Relaxed structures: amorphous Si69Ta31 oxynitride with 14% N

A learned potential made each cell by melting and quenching, and set its density. DFT then relaxed only the atoms.

A cell of the glass (N8O46Si19Ta8), relaxed in r2SCAN:
81
Lattice="10.6923 0 0 0 10.6923 0 0 0 10.6923" pbc="T T T"
O 0.947 1.413 0.003
O 7.055 5.9 0.006
O 5.021 10.31 0.045
N 5.163 3.843 0.05
O 8.827 1.351 0.39
Si 3.534 9.778 0.537
O 8.607 9.318 0.693
Ta 8.037 7.473 0.778
O 2.965 2.945 0.905
O 3.74 8.264 1.088
Si 8.785 0.09 1.407
O 0.534 5.45 1.391
O 6.306 7.922 1.375
N 2.81 0.006 1.745
O 4.639 5.867 1.836
Si 4.86 7.458 1.936
Ta 1.185 1.177 1.979
Ta 4.206 4.026 2.135
O 10.272 0.145 2.171
O 0.424 2.924 2.207
O 7.494 0.413 2.286
O 8.784 6.999 2.413
Si 0.93 4.412 2.58
N 4.919 1.646 2.748
O 2.506 4.532 2.833
Si 3.613 0.651 3.158
Si 6.497 1.302 3.223
O 4.91 7.946 3.465
O 2.229 1.488 3.573
O 7.304 2.714 3.613
N 4.894 4.112 3.939
O 0.193 4.741 4.008
O 7.08 5.988 4.006
Si 8.265 7.089 3.968
O 7.825 8.629 4.169
O 3.822 10.161 4.3
O 6.526 0.347 4.545
Ta 6.58 4.223 4.508
Si 4.422 8.725 4.771
O 9.354 6.621 5.042
Si 7.143 9.699 5.177
O 3.359 7.675 5.433
Ta 10.594 5.299 5.762
N 5.755 8.91 5.888
O 8.268 10.221 6.223
O 0.937 6.789 6.266
O 6.619 4.037 6.396
O 1.282 4.114 6.548
Si 2.284 7.586 6.62
O 9.169 4.533 6.804
O 8.178 2.118 7.213
N 2.107 9.1 7.246
O 2.189 1.54 7.321
Si 7.866 3.695 7.381
Si 5.63 9.131 7.574
Si 1.619 3.003 7.694
O 2.967 6.332 7.683
Ta 8.07 0.355 7.943
N 4.658 10.468 7.985
Ta 2.71 10.55 8.15
O 0.146 2.712 8.293
O 7.063 9.355 8.284
O 4.901 7.95 8.4
O 5.513 5.438 8.569
Si 4.378 6.522 8.7
O 9.654 0.429 8.833
N 2.661 3.78 8.908
O 7.485 3.957 8.936
Si 2.299 5.415 9.051
O 6.724 1.082 9.178
Si 5.235 0.551 9.425
O 0.797 5.759 9.376
O 4.027 1.646 9.489
Si 6.329 4.733 9.848
Ta 10.135 2.113 9.943
O 2.569 9.847 9.915
O 3.411 6.183 9.971
Si 3.743 3.092 10.161
O 9.891 3.942 10.477
O 9.495 6.683 10.505
Si 10.481 5.438 10.639

A cell of the glass (N7O48Si18Ta9), relaxed in r2SCAN:
82
Lattice="10.7287 0 0 0 10.7287 0 0 0 10.7287" pbc="T T T"
O 5.594 8.513 0.022
O 10.434 5.885 0.116
Ta 1.384 10.262 0.246
O 3.352 9.801 0.517
Ta 7.356 8.708 0.632
Si 7.214 5.031 0.942
Ta 1.228 6.536 1.024
O 1.158 8.371 0.973
O 5.861 4.243 1.323
O 1.436 0.836 1.599
O 8.494 4.238 1.581
O 7.206 6.582 1.554
O 8.943 9.242 1.905
O 9.985 2.168 2.443
N 6.519 8.874 2.586
O 3.683 4.346 2.687
O 1.492 5.605 2.652
Si 0.741 1.613 2.815
Si 5.245 4.061 2.792
Si 9.108 3.471 2.877
O 5.507 2.515 3.229
O 1.61 2.904 3.172
Si 2.255 4.351 3.396
Ta 6.392 7.176 3.498
Ta 8.152 9.557 3.522
O 5.923 5.281 3.655
O 9.998 4.463 3.798
O 7.952 2.979 3.861
O 7.274 0.494 4.051
O 0.729 0.562 4.061
Si 6.71 2.027 4.205
O 2.021 8.847 4.236
N 7.927 7.706 4.467
O 4.793 7.761 4.54
N 9.923 9.248 4.831
Si 0.79 9.837 4.782
O 2.379 4.568 4.983
O 10.481 6.574 5.218
Si 10.056 4.973 5.347
Si 9.381 7.764 5.465
Ta 3.445 8.571 5.54
O 6.105 2.429 5.646
O 8.53 5.175 5.917
O 1.618 10.01 6.251
Si 1.88 3.919 6.407
N 0.171 3.982 6.439
O 4.436 9.952 6.444
O 2.431 2.367 6.664
O 3.052 7.332 6.797
O 8.194 2.779 7.11
N 8.813 7.6 7.095
Si 6.63 2.389 7.172
Si 8.308 5.975 7.304
Ta 1.74 0.789 7.474
N 0.003 1.27 7.47
O 2.667 4.763 7.538
O 6.353 0.854 7.573
O 6.761 5.851 7.684
O 6.544 8.94 7.659
Si 5.54 10.207 7.667
Ta 9.844 2.801 8.051
O 5.901 3.411 8.202
Si 8.066 8.666 8.209
O 8.765 10.109 8.328
O 9.221 5.255 8.457
Ta 2.924 6.331 8.616
O 0.951 6.402 8.638
Si 6.06 4.915 8.814
O 4.74 10.306 9.046
O 4.632 5.584 9.095
O 2.051 0.312 9.241
O 3.414 8.086 9.242
O 0.282 3.789 9.29
Si 10.626 5.365 9.289
O 8.929 1.814 9.469
Si 8.967 0.21 9.74
O 8.063 7.95 9.702
O 7.107 4.983 10.065
Si 4.248 9.182 10.11
N 10.385 10.443 10.45
O 2.517 5.961 10.629
O 7.651 10.428 10.658

A cell of the glass (N8O46Si19Ta8), relaxed in r2SCAN:
81
Lattice="10.6923 0 0 0 10.6923 0 0 0 10.6923" pbc="T T T"
Ta 8.969 2.977 0.115
O 7.212 6.777 0.09
Si 3.788 8.453 0.284
O 1.549 0.872 0.368
N 10.206 4.492 0.8
Si 7.859 8.063 0.801
O 9.477 8.234 1.136
O 5.125 3.134 1.219
O 2.638 7.663 1.162
O 5.086 8.444 1.258
O 3.555 5.129 1.515
O 8.799 2.193 1.729
O 2.484 2.757 1.814
Si 2.051 1.167 1.898
Si 3.833 3.629 2.061
Si 2.946 6.465 2.229
O 3.465 0.432 2.301
N 7.482 8.246 2.47
Si 9.089 8.917 2.615
Ta 0.051 4.818 2.728
O 8.908 10.525 2.674
O 1.573 5.962 2.921
N 0.881 0.62 3.004
Ta 5.641 8.122 3.199
O 4.08 6.981 3.256
Ta 9.736 1.457 3.416
O 0.199 3.105 3.373
O 4.11 3.586 3.673
O 10.285 8.555 3.675
Si 3.749 10.588 3.805
N 9.535 5.53 3.89
O 5.18 9.814 3.854
O 2.595 9.554 4.219
Ta 0.696 9.88 4.46
O 8.588 2.516 4.556
O 3.752 1.176 4.805
O 6.277 7.243 4.75
O 6.077 2.369 4.883
Si 4.501 2.601 4.9
O 10.039 0.398 4.999
Si 7.41 2.993 5.538
Si 9.056 5.354 5.468
N 7.411 4.697 5.651
O 8.662 6.822 6.223
O 0.971 9.437 6.301
O 4.174 3.219 6.384
Ta 6.846 6.423 6.433
O 10.073 4.53 6.473
O 7.596 2.41 7.05
O 5.426 7.526 7.185
O 10.122 1.934 7.253
O 1.607 3.288 7.292
O 3.466 9.284 7.324
Si 0.028 3.42 7.452
Si 1.865 9.1 7.578
O 8.008 10.65 7.745
Si 8.685 1.46 7.818
O 1.643 7.515 7.911
Ta 3.364 3.323 8.064
Si 4.619 8.492 8.168
O 3.063 5.2 8.3
O 6.951 5.763 8.291
O 5.628 9.649 8.747
O 1.474 10.113 8.798
Si 2.482 6.575 8.944
O 3.011 1.611 8.967
O 10.46 3.827 9.059
O 4.855 3.556 9.268
Ta 7.05 0.021 9.429
N 8.657 1.556 9.516
O 9.24 5.991 9.503
N 3.812 7.591 9.465
Si 7.644 5.618 9.718
Si 2.402 0.316 9.791
O 1.285 6.007 9.938
Si 10.576 5.226 10.01
O 6.093 1.464 10.216
N 7.326 4.018 10.413
Si 5.835 3.073 10.45
O 3.47 9.988 10.493
O 7.591 9.416 10.604

A cell of the glass (N8O46Si19Ta8), relaxed in r2SCAN:
81
Lattice="10.6923 0 0 0 10.6923 0 0 0 10.6923" pbc="T T T"
N 0.556 5.898 0.181
O 3.341 2.502 0.498
Si 8.122 8.673 0.477
N 3.329 5.469 0.607
Si 2.094 6.611 0.594
O 9.452 9.621 0.64
O 8.758 7.15 0.735
O 10.013 1.507 0.83
Ta 4.367 4.042 0.897
Si 8.778 2.553 1.034
O 9.29 4.092 1.043
Ta 2.766 9.362 1.212
Si 10.242 0.019 1.503
N 6.96 9.033 1.635
O 1.135 10.296 1.587
Ta 9.748 5.785 1.673
O 2.232 7.457 2.03
O 8.159 2.259 2.504
O 5.042 3.913 2.684
N 3.956 9.171 2.731
O 9.624 0.143 3.022
O 0.389 5.724 3.096
O 8.495 5.848 3.153
O 5.328 7.02 3.233
Ta 6.16 8.75 3.251
Si 8.971 1.484 3.669
Ta 3.5 7.47 3.793
O 3.448 5.47 4.073
O 10.233 2.396 4.211
Si 4.454 4.224 4.17
O 7.621 8.011 4.333
O 3.748 2.765 4.636
Si 8.391 6.624 4.59
O 6.124 10.21 4.627
Si 0.669 6.242 4.662
O 1.745 7.438 4.65
O 7.975 1.298 4.926
O 9.916 6.802 5.142
O 5.555 4.372 5.364
O 4.297 8.061 5.494
Si 6.839 0.429 5.715
Si 10.493 2.541 5.793
O 1.21 5.112 5.754
O 7.671 5.785 5.783
O 9.465 3.67 6.342
O 10.119 0.998 6.398
O 5.724 1.495 6.376
Ta 3.912 2.149 6.402
Si 6.376 5.174 6.528
O 2.927 0.603 6.645
N 1.255 2.597 6.632
Si 1.812 4.188 6.967
O 3.434 3.898 7.066
Si 4.667 7.769 7.056
N 7.713 10.453 7.117
O 5.511 6.382 7.161
Si 9.022 0.716 7.639
Ta 1.198 0.635 7.72
Si 8.698 3.88 7.749
N 6.991 4.054 7.732
O 5.547 8.97 7.787
O 3.278 7.527 7.851
O 1.646 9.54 8.074
O 8.535 2.22 8.214
O 1.4 4.667 8.455
O 0.675 7.105 8.472
Si 6.777 9.799 8.487
O 10.173 0.216 8.641
O 9.548 4.91 8.715
Si 1.999 8.063 8.691
O 4.438 1.964 8.81
Ta 6.447 2.514 9.11
O 6.446 0.551 9.195
O 1.934 1.441 9.205
Si 0.309 5.653 9.169
O 7.573 8.896 9.599
Si 3.385 1.43 9.979
O 5.595 3.852 10.167
N 2.389 8.067 10.362
O 7.641 2.448 10.592
O 3.555 10.666 10.681

A cell of the glass (N7O48Si18Ta9), relaxed in r2SCAN:
82
Lattice="10.7287 0 0 0 10.7287 0 0 0 10.7287" pbc="T T T"
Si 0.46 7.728 0.034
O 9.592 7.591 0.149
Ta 7.886 0.799 0.26
O 7.138 7.8 0.294
O 6.209 10.435 0.381
Si 4.179 6.489 0.63
O 3.385 10.631 0.697
Si 0.191 2.319 0.764
Si 8.386 7.296 1.204
O 1.121 1.096 1.255
O 1.131 8.361 1.348
N 5.5 5.781 1.405
Si 2.62 0.803 1.8
O 8.221 5.834 1.785
O 3.112 6.744 1.856
O 10.44 3.2 2.001
O 8.119 0.432 2.14
O 3.453 2.15 2.173
O 7.756 3.278 2.171
O 8.682 8.342 2.397
Ta 6.611 4.896 2.555
Si 9.169 3.242 3.002
Ta 1.849 7.535 2.982
O 2.516 0.073 3.263
O 5.265 3.664 3.369
Si 3.938 2.833 3.576
Si 8.268 0.597 3.774
O 1.345 5.897 3.784
Si 9.446 8.431 3.804
O 0.328 8.452 3.757
O 9.228 1.899 3.93
O 9.395 4.541 3.913
O 3.116 8.418 4.143
O 2.688 3.628 4.218
O 7.052 5.553 4.355
O 6.869 1.023 4.531
N 8.878 9.897 4.509
O 4.279 1.581 4.685
O 9.103 7.122 4.713
Si 1.929 4.869 4.925
Si 8.6 5.592 4.872
Ta 3.267 10.13 4.879
Si 5.637 1.085 5.564
O 3.028 5.761 5.709
O 0.758 4.278 5.867
N 4.989 10.273 5.88
Si 8.637 9.614 6.183
O 2.016 10.079 6.217
O 4.719 7.815 6.284
O 7.232 8.797 6.286
O 8.997 5.048 6.369
O 10.073 8.813 6.678
Si 3.608 6.774 6.819
Si 5.705 8.989 6.824
O 5.89 1.88 6.956
Si 10.307 4.307 7.004
N 8.576 0.292 7.08
O 2.309 7.656 7.354
O 9.925 2.824 7.612
Ta 0.932 9.075 7.576
O 4.522 5.89 7.827
O 0.419 0.131 8.184
O 2.73 4.03 8.258
O 0.22 5.115 8.273
Ta 9.538 1.081 8.377
O 8.387 7.56 8.353
N 5.786 9.161 8.538
Si 5.697 1.985 8.593
Si 4.136 4.672 8.819
O 5.253 3.513 8.902
O 4.652 0.857 9.138
O 7.114 1.802 9.446
O 0.797 8.531 9.388
Ta 7.56 8.661 9.391
Ta 1.56 4.777 9.605
N 8.678 10.314 9.829
N 3.476 5.386 10.215
Ta 4.716 9.9 10.202
O 1.084 3.219 10.498
O 9.607 1.84 10.633
O 0.965 6.2 10.674
O 4.349 8.061 10.721

A cell of the glass (N8O46Si19Ta8), relaxed in r2SCAN:
81
Lattice="10.6923 0 0 0 10.6923 0 0 0 10.6923" pbc="T T T"
O 9.262 2.19 0.028
Si 9.468 3.795 0.072
Ta 4.669 4.397 0.25
N 5.202 2.643 0.359
O 2.958 8.399 0.373
O 0.245 4.154 0.532
Si 9.557 8.65 0.475
N 8.722 7.134 0.551
Si 1.708 7.399 0.587
Si 1.629 4.996 0.651
O 0.413 8.365 0.71
N 2.847 3.876 0.802
O 8.455 4.584 1.098
Ta 3.168 1.987 1.523
O 9.025 9.75 1.561
O 1.697 6.247 1.764
Si 8.679 6.014 1.902
O 5.113 5.249 1.975
O 4.504 0.732 2.345
O 1.527 1.54 2.392
O 9.983 5.99 2.831
O 7.415 6.208 2.825
O 7.075 0.615 3.132
O 9.757 1.29 3.249
O 3.64 3.148 3.17
Si 5.919 5.768 3.268
Ta 8.72 10.355 3.319
O 0.424 3.643 3.439
Si 0.49 2.016 3.538
Si 5.509 0.559 3.586
O 5.347 7.212 3.792
O 7.557 8.852 3.85
Si 10.319 4.924 4.021
O 10.12 9.402 4.279
O 5.229 9.818 4.427
O 8.891 4.318 4.474
N 6.071 4.553 4.533
Si 6.129 8.445 4.501
N 5.258 1.683 4.807
Ta 4.313 3.465 4.772
O 0.969 1.616 5.036
O 0.477 5.673 5.178
O 3.015 4.84 5.267
Si 7.562 4.302 5.383
O 8.83 0.181 5.766
Si 9.816 9.467 5.857
O 6.424 7.943 6.037
O 7.668 2.811 6.147
Si 1.671 5.07 6.126
N 3.333 2.367 6.203
Ta 4.538 0.843 6.447
Si 1.665 2.214 6.398
O 7.785 5.627 6.362
O 9.012 8.148 6.353
O 3.126 10.231 6.527
Si 7.84 1.24 6.612
O 1.037 3.67 6.702
Si 7.718 7.229 6.685
O 6.468 0.449 6.796
O 0.441 9.57 6.767
O 2.045 5.99 7.385
Si 1.751 10.264 7.436
O 1.331 1.144 7.589
O 8.592 1.247 8.09
O 4.668 1.557 8.245
O 7.671 7.219 8.328
O 3.701 7.478 8.72
Si 2.866 6.081 8.782
O 2.112 9.546 8.83
O 3.916 4.899 9.16
O 9.006 4.541 9.365
Si 3.417 8.837 9.551
O 4.762 9.706 9.595
Ta 8.595 0.644 9.834
Ta 7.916 6.064 9.757
O 9.32 9.556 9.815
Ta 4.818 0.952 9.979
N 1.721 6.168 10.057
O 6.287 5.519 10.209
O 6.897 0.504 10.299
N 3.083 0.957 10.637
